Relaxed structures from a DFT study of Cr on Ga's site at the threading screw (c-type) dislocation in GaN (P63mc)

They can include metastable forms and reference structures, such as a clean host or a free molecule. Learned potentials proposed many of the starting structures, and made any amorphous part.

The defect in the dipole's cell (CrGa335N336, charge +1, net moment 2.3 μB), relaxed in r2SCAN:
672
Lattice="17.5781 -19.2567 2.5678 20.6375 19.2567 -2.5087 0 0 10.3674" pbc="T T T"
N 15.379 13.3 -1.392
N 16.967 10.534 -1.34
N 23.314 10.562 -1.304
N 24.895 13.329 -1.293
N 20.14 10.552 -1.244
N 18.544 13.315 -1.191
N 21.72 13.324 -1.162
N 23.289 16.094 -0.992
Ga 13.752 8.696 -0.919
Ga 26.525 8.728 -0.884
N 20.111 16.086 -0.949
Ga 15.348 11.449 -0.801
Ga 15.347 5.948 -0.661
Ga 24.927 5.989 -0.672
Ga 16.944 8.701 -0.685
Ga 23.332 8.728 -0.666
Ga 24.926 11.477 -0.732
Ga 20.137 8.717 -0.599
Ga 18.537 11.459 -0.62
Ga 21.732 11.47 -0.598
Ga 16.934 14.208 -0.574
Ga 18.545 5.962 -0.511
Ga 21.737 5.978 -0.511
Ga 20.127 14.213 -0.462
Ga 23.321 14.222 -0.511
N 4.244 3.239 -0.251
Ga 16.958 3.212 -0.329
Ga 20.15 3.224 -0.279
Ga 23.334 3.244 -0.343
Ga 18.516 16.957 -0.242
Ga 21.702 16.965 -0.227
Ga 12.199 0.463 0.016
Ga 15.388 0.467 -0.011
Ga 18.573 0.47 0.002
Ga 21.748 0.483 0.013
Ga 24.899 0.518 -0.016
N 32.76 3.189 0.026
N 7.493 3.228 0.059
N 9.264 0.386 0.233
Ga 2.627 2.288 0.231
Ga 23.387 -2.265 0.383
Ga 5.824 2.286 0.353
Ga 34.44 2.258 0.388
N 28.263 -3.162 0.49
Ga 13.827 -2.283 0.478
N 9.052 5.949 0.501
N 31.224 5.969 0.487
Ga 26.574 -2.245 0.626
Cr 31.231 2.147 0.7
N 29.649 3.192 0.709
N 10.621 8.703 0.694
N 29.657 8.731 0.741
Ga 24.982 -5.019 0.784
N 8.947 -3.145 0.774
N 10.738 3.212 0.807
N 7.429 -5.924 0.918
Ga 12.244 -5.022 0.905
Ga 10.635 -2.246 0.933
Ga 9.049 2.385 0.871
Ga 7.393 5.031 0.871
Ga 32.858 5.011 0.855
N 28.069 5.96 0.938
N 12.223 5.943 0.969
N 13.794 8.696 1.037
Ga 10.651 -7.768 1.142
Ga 26.569 -7.786 1.08
N 31.382 -3.168 1.149
Ga 8.986 7.777 1.148
N 26.488 8.73 1.071
Ga 28.154 -5.005 1.19
N 15.391 11.442 1.152
N 24.9 11.496 1.223
N 5.811 -3.163 1.314
N 26.516 3.171 1.348
Ga 29.717 5.035 1.34
N 15.375 5.919 1.296
N 24.911 5.952 1.283
N 16.966 8.687 1.269
N 23.317 8.72 1.288
N 18.553 11.465 1.333
Ga 29.74 -7.795 1.445
Ga 9.063 -4.983 1.361
N 13.803 3.136 1.435
Ga 10.583 5.024 1.389
N 18.556 5.932 1.444
N 21.736 5.946 1.443
N 20.141 8.706 1.355
N 21.726 11.48 1.355
N 16.974 14.227 1.379
N 23.307 14.253 1.444
Ga 7.478 -7.769 1.499
N 34.514 -3.166 1.517
Ga 29.75 -2.215 1.55
Ga 12.165 7.784 1.534
N 20.136 14.237 1.492
N 16.977 3.164 1.628
N 23.344 3.181 1.614
Ga 28.117 7.806 1.55
Ga 13.758 10.532 1.645
Ga 31.329 -5.043 1.685
N 7.162 -0.37 1.663
N 28.294 0.36 1.688
N 20.161 3.178 1.677
Ga 26.524 10.568 1.717
N 18.544 16.995 1.711
N 21.71 17.003 1.728
Ga 5.875 -5.03 1.783
N 4.161 -0.39 1.805
Ga 26.535 5.06 1.827
Ga 15.349 7.78 1.837
Ga 15.37 13.254 1.839
Ga 7.395 -2.253 1.887
N 1.017 -0.408 1.852
N 32.865 -0.363 1.864
N 36.059 -0.408 1.918
N 15.416 0.394 1.945
N 24.992 0.412 1.948
Ga 28.131 2.297 1.886
Ga 13.754 5.026 1.865
Ga 24.933 7.812 1.851
Ga 16.952 10.525 1.89
Ga 23.335 10.56 1.926
Ga 24.928 13.319 1.935
N 29.579 -0.262 2.023
N 12.251 0.291 1.972
N 18.594 0.418 1.958
N 21.783 0.425 1.969
Ga 18.547 7.79 1.995
Ga 21.74 7.805 2.001
Ga 20.141 10.546 1.986
Ga 18.543 13.286 2.038
Ga 12.231 2.221 2.051
Ga 16.952 5.04 2.095
Ga 23.341 5.06 2.086
Ga 21.733 13.302 2.067
Ga 4.247 -2.279 2.186
Ga 32.904 -2.292 2.152
N 2.615 2.352 2.187
Ga 20.148 5.051 2.161
Ga 23.32 16.058 2.235
N 15.378 -16.035 2.307
N 18.601 -16.025 2.25
N 17.019 -2.337 2.275
N 20.212 -2.326 2.259
N 23.417 -2.323 2.341
Ga 8.803 0.344 2.309
Ga 15.383 2.287 2.314
Ga 24.945 2.314 2.286
N 34.429 2.348 2.348
N 5.803 2.38 2.302
Ga 20.127 16.041 2.278
N 13.838 -2.361 2.43
Ga 18.567 2.299 2.394
Ga 21.755 2.309 2.395
N 16.994 -13.293 2.503
N 20.208 -13.286 2.509
N 18.615 -5.071 2.482
N 21.814 -5.063 2.532
N 18.606 -10.551 2.605
N 17.01 -7.814 2.628
N 20.213 -7.808 2.615
N 15.419 -5.08 2.581
N 26.649 -2.343 2.6
Ga 2.598 0.462 2.588
Ga 5.714 0.474 2.584
N 13.779 -13.299 2.658
N 23.424 -13.29 2.69
N 15.399 -10.556 2.685
N 21.815 -10.547 2.682
N 25.012 -5.051 2.739
Ga 13.847 -0.46 2.749
Ga 17.008 -0.453 2.696
Ga 20.185 -0.446 2.7
Ga 23.371 -0.435 2.728
Ga 34.485 0.447 2.686
Ga 37.653 0.454 2.665
Ga 31.383 0.57 2.708
N 31.184 2.47 2.661
Ga 17.006 -16.975 2.801
N 13.812 -7.816 2.794
N 23.415 -7.801 2.754
Ga 26.566 -0.439 2.761
N 8.964 2.268 2.829
N 7.422 5.059 2.825
N 32.842 5.09 2.811
N 25.017 -10.552 2.915
N 12.199 -10.538 2.913
N 12.232 -5.09 2.858
N 10.679 -2.418 2.894
N 26.604 -7.799 3.036
Ga 18.616 -3.202 2.975
Ga 21.802 -3.192 3.013
Ga 4.2 3.212 2.975
Ga 15.411 -14.229 3.127
Ga 18.604 -14.222 3.059
Ga 21.791 -14.221 3.146
N 10.609 -7.771 3.099
N 28.203 -5.061 3.148
Ga 15.445 -3.21 3.063
Ga 10.721 -0.533 3.1
N 9.032 7.766 3.106
Ga 17.014 -11.473 3.237
Ga 20.201 -11.467 3.238
Ga 17.028 -5.962 3.201
Ga 20.208 -5.953 3.18
Ga 24.997 -3.173 3.189
Ga 32.868 3.221 3.227
Ga 15.43 -8.721 3.341
Ga 18.613 -8.714 3.255
Ga 21.797 -8.709 3.321
Ga 23.39 -5.945 3.309
N 9.01 -4.99 3.322
Ga 7.376 3.178 3.271
N 29.628 5.052 3.297
Ga 13.825 -11.472 3.39
Ga 23.384 -11.469 3.4
N 29.787 -7.799 3.402
Ga 13.854 -5.973 3.381
Ga 12.303 -3.239 3.36
N 10.628 4.971 3.351
Ga 24.975 -8.714 3.536
N 7.433 -7.753 3.456
N 29.924 -2.471 3.486
N 12.206 7.752 3.492
N 28.067 7.8 3.508
Ga 12.24 -8.702 3.571
Ga 26.557 -5.956 3.606
N 31.414 -5.083 3.635
N 13.791 10.528 3.601
Ga 10.652 -11.462 3.689
Ga 10.655 -5.932 3.725
N 5.844 -4.979 3.741
Ga 28.19 -3.239 3.713
Ga 8.979 5.924 3.725
Ga 31.291 5.959 3.716
N 26.488 10.567 3.672
N 7.428 -2.17 3.846
N 27.963 2.246 3.823
N 13.798 4.985 3.823
N 26.468 5.04 3.782
N 15.379 7.763 3.792
N 24.898 7.802 3.805
N 16.966 10.535 3.843
N 15.376 13.302 3.791
Ga 9.064 -8.691 3.904
Ga 28.151 -8.717 3.868
Ga 29.63 3.236 3.904
N 18.555 7.779 3.948
Ga 10.573 8.695 3.921
N 20.139 10.552 3.939
N 23.314 10.563 3.88
N 24.894 13.33 3.891
Ga 29.749 -5.974 4.034
Ga 9.078 -3.164 3.978
N 12.243 2.178 3.996
Ga 10.568 3.139 4
N 16.97 5.011 4.049
N 23.31 5.038 4.038
N 21.728 7.794 3.954
Ga 29.702 8.727 3.968
N 18.544 13.313 3.993
N 21.72 13.325 4.021
Ga 7.477 -5.928 4.146
N 32.98 -2.263 4.099
N 4.252 -2.232 4.142
Ga 29.732 -0.69 4.119
N 20.144 5.027 4.114
N 24.878 2.282 4.237
Ga 12.156 5.93 4.197
Ga 28.105 5.986 4.175
N 20.111 16.084 4.234
N 23.289 16.094 4.191
N 15.386 2.247 4.268
N 18.563 2.265 4.348
N 21.732 2.275 4.348
Ga 13.751 8.695 4.265
Ga 26.521 8.734 4.3
Ga 31.388 -3.306 4.398
Ga 15.346 11.45 4.382
Ga 5.894 -3.175 4.539
N 2.641 0.502 4.54
N 5.847 0.535 4.517
Ga 15.346 5.948 4.523
Ga 24.922 5.99 4.511
Ga 16.943 8.701 4.498
Ga 23.33 8.729 4.518
Ga 24.925 11.479 4.452
N 31.313 0.43 4.649
N 34.494 0.484 4.639
N 37.669 0.492 4.619
Ga 26.502 3.257 4.582
Ga 20.136 8.717 4.585
Ga 18.536 11.458 4.563
Ga 21.731 11.47 4.586
Ga 16.934 14.205 4.609
Ga 34.523 -3.231 4.742
N 13.777 -0.508 4.705
N 16.98 -0.49 4.651
N 20.162 -0.482 4.654
N 23.318 -0.479 4.68
N 26.403 -0.478 4.716
Ga 13.746 3.199 4.657
Ga 18.543 5.963 4.673
Ga 21.733 5.979 4.672
Ga 20.126 14.212 4.722
Ga 23.32 14.223 4.673
N 16.997 -16.916 4.758
Ga 23.323 3.246 4.842
N 18.602 -3.227 4.93
Ga 7.504 -0.405 4.902
Ga 28.006 0.514 4.926
N 4.247 3.24 4.932
Ga 16.955 3.212 4.854
Ga 20.144 3.225 4.905
Ga 18.514 16.954 4.941
N 18.601 -14.175 5.013
N 15.394 -3.231 5.02
N 21.807 -3.223 4.969
Ga 4.255 -0.449 5.038
Ga 21.701 16.965 4.957
N 15.4 -14.18 5.082
N 21.8 -14.167 5.099
N 20.214 -5.964 5.134
N 25.016 -3.219 5.149
Ga 1.055 -0.461 5.08
Ga 32.901 -0.506 5.072
Ga 36.087 -0.476 5.145
N 10.463 -0.402 5.082
N 17.005 -11.443 5.19
N 20.208 -11.439 5.191
N 18.61 -8.704 5.208
N 17.007 -5.967 5.155
Ga 12.199 0.464 5.2
Ga 15.386 0.467 5.172
Ga 18.569 0.47 5.186
Ga 21.737 0.483 5.196
Ga 24.875 0.517 5.176
N 7.494 3.229 5.242
N 32.816 3.217 5.186
N 13.803 -11.441 5.345
N 15.405 -8.705 5.295
N 21.816 -8.705 5.275
N 13.797 -5.962 5.338
N 23.421 -5.964 5.266
N 12.167 -3.205 5.324
N 23.411 -11.45 5.355
N 9.264 0.386 5.417
Ga 2.631 2.288 5.414
Ga 15.413 -16.057 5.532
Ga 18.598 -16.05 5.477
N 12.199 -8.699 5.528
N 25.017 -8.718 5.493
Ga 17.008 -2.284 5.504
Ga 20.194 -2.279 5.487
Ga 5.826 2.286 5.537
N 10.607 -11.457 5.646
N 26.619 -5.959 5.565
Ga 23.379 -2.265 5.565
Ga 34.463 2.262 5.567
Ga 17.011 -13.302 5.731
Ga 20.193 -13.296 5.738
N 10.59 -5.933 5.685
Ga 18.611 -5.035 5.712
N 28.242 -3.176 5.671
Ga 13.826 -2.283 5.661
N 9.053 5.949 5.684
N 31.234 5.966 5.674
Ga 18.607 -10.545 5.835
N 28.199 -8.729 5.825
Ga 20.205 -7.789 5.845
Ga 15.427 -5.037 5.812
Ga 21.797 -5.031 5.761
Ga 26.554 -2.248 5.8
Ga 31.267 2.264 5.829
N 29.585 3.214 5.849
Ga 13.833 -13.296 5.883
Ga 23.376 -13.303 5.916
Ga 15.425 -10.545 5.914
Ga 21.793 -10.544 5.911
N 9.02 -8.696 5.86
Ga 17.019 -7.791 5.859
N 10.62 8.702 5.877
N 29.658 8.732 5.924
Ga 13.834 -7.789 6.025
Ga 23.39 -7.789 5.982
N 29.79 -5.956 5.991
Ga 24.976 -5.023 5.968
N 8.947 -3.144 5.958
N 10.738 3.212 5.991
Ga 32.877 5.023 6.045
Ga 24.979 -10.556 6.142
Ga 12.24 -10.539 6.141
N 7.429 -5.923 6.102
Ga 12.244 -5.022 6.089
Ga 10.635 -2.245 6.117
Ga 9.05 2.385 6.055
Ga 7.393 5.031 6.055
N 28.072 5.966 6.13
N 12.223 5.943 6.153
N 13.794 8.696 6.22
Ga 10.651 -7.767 6.325
Ga 26.566 -7.789 6.263
N 31.363 -3.161 6.334
Ga 8.986 7.777 6.332
N 26.489 8.732 6.256
N 15.391 11.44 6.335
Ga 28.145 -5.014 6.371
N 24.9 11.497 6.407
Ga 9.062 -4.983 6.545
N 5.811 -3.162 6.498
N 26.506 3.175 6.54
Ga 29.719 5.029 6.517
N 15.374 5.919 6.48
N 24.908 5.955 6.466
N 16.966 8.687 6.452
N 20.141 8.706 6.539
N 23.316 8.721 6.472
N 18.553 11.464 6.517
N 21.726 11.481 6.539
Ga 29.739 -7.796 6.628
N 13.802 3.136 6.619
Ga 10.583 5.023 6.573
N 18.555 5.932 6.628
N 21.734 5.948 6.627
N 16.974 14.224 6.563
N 23.307 14.254 6.628
Ga 7.477 -7.767 6.683
N 34.513 -3.172 6.699
Ga 29.704 -2.227 6.715
Ga 12.164 7.784 6.718
Ga 28.118 7.809 6.737
N 20.135 14.238 6.675
N 7.162 -0.37 6.847
N 16.975 3.165 6.812
N 23.338 3.185 6.799
Ga 13.757 10.532 6.829
Ga 31.323 -5.042 6.865
N 28.219 0.384 6.904
N 20.158 3.179 6.861
Ga 26.524 10.569 6.901
N 18.54 16.994 6.895
N 21.708 17.003 6.912
Ga 5.875 -5.029 6.967
N 1.018 -0.409 7.036
N 4.161 -0.389 6.989
N 32.876 -0.387 7.038
Ga 28.147 2.323 7.04
Ga 13.753 5.026 7.049
Ga 26.533 5.063 7.007
Ga 15.349 7.78 7.021
Ga 24.932 7.814 7.034
Ga 15.37 13.251 7.022
Ga 7.395 -2.253 7.071
N 36.061 -0.413 7.103
N 15.415 0.394 7.129
N 18.591 0.418 7.142
N 24.968 0.42 7.138
Ga 16.952 10.524 7.074
Ga 23.334 10.561 7.11
Ga 24.928 13.32 7.119
N 12.25 0.291 7.156
N 21.775 0.426 7.154
Ga 12.23 2.221 7.235
Ga 18.546 7.79 7.179
Ga 21.74 7.806 7.184
Ga 20.141 10.546 7.17
Ga 18.543 13.285 7.222
Ga 32.9 -2.304 7.331
N 29.481 -0.285 7.254
Ga 16.952 5.04 7.278
Ga 20.147 5.051 7.345
Ga 23.339 5.063 7.269
Ga 21.733 13.303 7.251
N 18.608 -16.023 7.433
Ga 4.246 -2.279 7.37
N 20.21 -2.326 7.443
N 2.617 2.352 7.371
Ga 23.319 16.058 7.418
N 15.395 -16.029 7.489
N 17.018 -2.337 7.459
N 23.413 -2.321 7.525
Ga 8.803 0.344 7.493
Ga 15.383 2.287 7.498
Ga 24.941 2.32 7.468
N 34.443 2.337 7.528
N 5.804 2.38 7.486
Ga 20.125 16.042 7.462
N 13.837 -2.361 7.613
Ga 18.566 2.3 7.578
Ga 21.753 2.31 7.578
N 16.999 -13.29 7.686
N 20.211 -13.285 7.693
N 18.615 -5.071 7.666
N 21.813 -5.063 7.716
N 13.789 -13.291 7.842
N 18.608 -10.549 7.788
N 17.011 -7.813 7.812
N 20.213 -7.807 7.798
N 15.419 -5.08 7.765
N 26.641 -2.334 7.78
Ga 2.598 0.462 7.772
Ga 5.714 0.474 7.768
Ga 31.364 0.519 7.825
Ga 37.653 0.452 7.849
N 31.253 2.398 7.816
N 23.425 -13.29 7.873
N 15.402 -10.553 7.868
N 21.816 -10.547 7.866
N 23.415 -7.801 7.938
N 25.011 -5.049 7.924
Ga 13.847 -0.46 7.933
Ga 17.006 -0.453 7.88
Ga 20.181 -0.446 7.884
Ga 23.363 -0.433 7.911
Ga 26.555 -0.425 7.917
Ga 34.482 0.438 7.868
Ga 17.016 -16.974 7.985
N 13.813 -7.815 7.978
N 12.232 -5.09 8.041
N 8.965 2.268 8.014
N 7.423 5.059 8.009
N 32.849 5.066 8.002
N 25.017 -10.552 8.098
N 12.201 -10.537 8.097
N 10.679 -2.418 8.078
Ga 18.607 -14.221 8.243
N 26.602 -7.8 8.219
Ga 15.444 -3.21 8.247
Ga 18.616 -3.202 8.159
Ga 21.8 -3.192 8.196
Ga 4.201 3.213 8.159
Ga 15.418 -14.227 8.311
Ga 21.793 -14.22 8.329
N 10.61 -7.77 8.283
N 28.199 -5.065 8.33
Ga 10.722 -0.532 8.284
N 9.033 7.767 8.29
Ga 17.016 -11.471 8.421
Ga 20.202 -11.466 8.422
Ga 18.614 -8.713 8.438
Ga 17.028 -5.961 8.385
Ga 20.208 -5.953 8.364
Ga 24.995 -3.169 8.371
Ga 32.884 3.189 8.423
Ga 15.431 -8.719 8.525
Ga 21.797 -8.708 8.505
Ga 23.389 -5.945 8.493
N 9.01 -4.99 8.506
Ga 12.302 -3.239 8.544
Ga 7.377 3.179 8.455
N 10.629 4.971 8.535
N 29.649 5.012 8.48
Ga 13.829 -11.468 8.574
Ga 23.384 -11.469 8.584
N 7.434 -7.753 8.64
N 29.785 -7.801 8.585
Ga 13.854 -5.973 8.565
Ga 24.974 -8.715 8.72
N 29.915 -2.493 8.667
N 12.206 7.752 8.676
N 28.075 7.79 8.693
Ga 12.24 -8.702 8.755
Ga 26.553 -5.958 8.79
N 31.413 -5.09 8.815
N 13.792 10.528 8.785
Ga 10.654 -11.461 8.871
Ga 10.655 -5.931 8.909
N 5.843 -4.979 8.925
Ga 28.174 -3.246 8.896
Ga 8.98 5.925 8.909
Ga 31.297 5.95 8.896
N 26.49 10.563 8.856
N 7.427 -2.17 9.03
N 28.022 2.276 9.009
N 13.799 4.985 9.007
N 26.474 5.04 8.961
N 15.38 7.763 8.976
N 24.901 7.8 8.989
Ga 9.065 -8.691 9.087
Ga 28.15 -8.718 9.052
Ga 29.732 3.192 9.095
N 18.556 7.778 9.132
N 21.729 7.794 9.138
Ga 10.573 8.697 9.105
Ga 29.748 -5.977 9.218
Ga 9.078 -3.164 9.162
N 12.244 2.178 9.18
Ga 10.568 3.139 9.184
N 16.971 5.011 9.233
N 23.315 5.037 9.223
Ga 29.706 8.723 9.152
Ga 7.477 -5.928 9.329
N 32.979 -2.276 9.279
N 4.251 -2.232 9.326
Ga 29.751 -0.725 9.281
N 20.146 5.026 9.298
N 24.899 2.285 9.421
Ga 12.156 5.93 9.38
Ga 28.12 5.968 9.351
N 15.388 2.246 9.452
N 18.566 2.264 9.532
N 21.741 2.275 9.532
Ga 31.39 -3.319 9.583
Ga 5.893 -3.175 9.722
N 2.637 0.502 9.724
N 5.846 0.535 9.701
N 16.983 -0.49 9.835
N 20.17 -0.481 9.839
N 31.278 0.378 9.773
N 34.468 0.476 9.823
N 37.659 0.491 9.803
Ga 13.747 3.199 9.841
Ga 26.522 3.265 9.758
N 17.002 -16.918 9.942
Ga 34.522 -3.236 9.926
N 13.778 -0.508 9.889
N 23.337 -0.476 9.866
N 26.458 -0.46 9.884
N 18.605 -3.226 10.114
Ga 7.503 -0.404 10.086
Ga 28.013 0.587 10.095
N 18.603 -14.175 10.197
N 15.395 -3.231 10.204
N 21.813 -3.22 10.153
Ga 4.253 -0.449 10.222
N 15.403 -14.184 10.266
N 21.801 -14.166 10.283
N 17.008 -5.967 10.339
N 20.216 -5.963 10.318
N 25.031 -3.209 10.333
Ga 1.05 -0.46 10.264
Ga 32.879 -0.523 10.255
Ga 36.075 -0.476 10.327
N 10.463 -0.402 10.266
N 17.005 -11.444 10.374
N 20.209 -11.438 10.375
N 18.611 -8.704 10.392
N 23.425 -5.96 10.45
N 13.803 -11.447 10.529
N 23.412 -11.449 10.539
N 15.405 -8.706 10.479
N 21.818 -8.703 10.459
N 13.797 -5.962 10.522
N 12.168 -3.205 10.507
Ga 15.417 -16.062 10.715
Ga 18.6 -16.05 10.662
N 12.199 -8.702 10.711
N 25.019 -8.716 10.677
N 26.626 -5.953 10.75
Ga 17.01 -2.284 10.688
Ga 20.198 -2.279 10.671
N 10.61 -11.464 10.828
Ga 17.012 -13.303 10.915
Ga 20.194 -13.296 10.922
N 10.591 -5.934 10.868
Ga 18.612 -5.035 10.896
Ga 21.799 -5.03 10.945
Ga 18.608 -10.545 11.019
N 9.021 -8.699 11.043
N 28.2 -8.727 11.009
Ga 17.019 -7.792 11.043
Ga 20.205 -7.788 11.028
Ga 15.427 -5.038 10.995
Ga 13.834 -13.303 11.069
Ga 23.377 -13.302 11.1
Ga 15.424 -10.547 11.098
Ga 21.794 -10.543 11.095
Ga 13.834 -7.79 11.208
Ga 23.391 -7.787 11.166
N 29.794 -5.953 11.175
Ga 24.979 -10.555 11.326
Ga 12.241 -10.542 11.324
